Relaxed structures from a DFT study of the gas-phase reaction Al(CH3)3 + Si(O)(OSiH3)2 → Al(OSi(CH3)(OSiH3)2)(CH3)2; second reactant: a molecular model of a silanone, surface modeled: silica

They can include metastable forms and fragments. Learned potentials proposed many of the starting structures.

The reactants' complex (1 Al, 3 C, 15 H, 3 O and 3 Si atoms, singlet), relaxed in ωB97X-D3(BJ):
25
pbc="F F F"
Al 1.819 -0.092 0.183
C 3.347 1.001 0.726
H 4.009 1.256 -0.12
H 3.04 1.943 1.21
H 3.966 0.454 1.46
C 1.979 -1.465 -1.205
H 1.01 -1.747 -1.652
H 2.391 -2.387 -0.754
H 2.663 -1.182 -2.023
C 0.222 -0.145 1.338
H 0.47 -0.411 2.38
H -0.267 0.845 1.419
H -0.495 -0.915 1
O -2.327 1.987 0.442
Si -2.09 0.619 -0.159
O -2.913 -0.725 0.129
Si -4.05 -1.181 1.257
H -4.359 -2.604 0.989
H -5.265 -0.349 1.102
H -3.478 -1.024 2.615
O -1.12 0.332 -1.421
Si 0.073 1.243 -2.103
H 1.165 1.435 -1.09
H 0.62 0.52 -3.266
H -0.41 2.593 -2.46
